Relaxed point defects in Ti5B6 (Cmmm)

Each is one defect in a periodic cell, named by the atoms that it adds and removes. Nearby atoms may have rearranged, and its site needn't be the most stable one. Unless it was free, the lattice is the bulk crystal's, which may come from another functional.

One interstitial H atom (B24HTi20), relaxed in r2SCAN with the lattice free:
45
Lattice="0 0 6.5268 6.078 0.0001 -3.2634 -13.6754 11.1333 16.3169" pbc="T T T"
B 4.564 0.858 -1.643
B 1.521 0.858 1.627
B 4.564 0.858 1.627
B 0.004 1.79 1.624
B 3.043 1.765 1.648
Ti -1.502 2.511 3.255
Ti 1.526 2.527 3.255
B 1.521 0.858 4.884
B 0.004 1.79 4.887
B 3.043 1.765 4.862
Ti 0.004 4.322 4.887
Ti -1.518 2.526 6.519
Ti 1.509 2.51 6.519
B -1.518 5.063 6.519
B -3.035 6.057 6.519
Ti -3.036 4.334 8.143
Ti -4.557 6.787 8.147
Ti 0.004 4.322 8.15
H -3.035 3.468 9.782
B -4.574 5.097 9.782
B -1.497 5.097 9.782
B -6.08 6.055 9.782
B -3.035 6.059 9.782
Ti -3.036 4.334 11.421
Ti -7.591 6.786 11.411
Ti -4.557 6.787 11.417
B -4.553 5.063 13.045
B -6.068 6.055 13.045
Ti -9.113 8.568 13.045
Ti -6.073 8.573 13.045
Ti -7.594 11.109 13.045
Ti -7.591 6.786 14.68
B -10.633 9.3 14.677
B -7.594 9.299 14.677
B -9.112 10.229 14.677
Ti -9.114 8.571 16.309
Ti -6.076 8.572 16.309
Ti -10.633 11.116 16.309
Ti -7.593 11.108 16.309
B -10.633 9.3 17.941
B -7.594 9.299 17.941
B -12.153 10.229 17.94
B -9.112 10.229 17.941
Ti -10.633 11.104 19.572
B -12.153 10.229 21.204
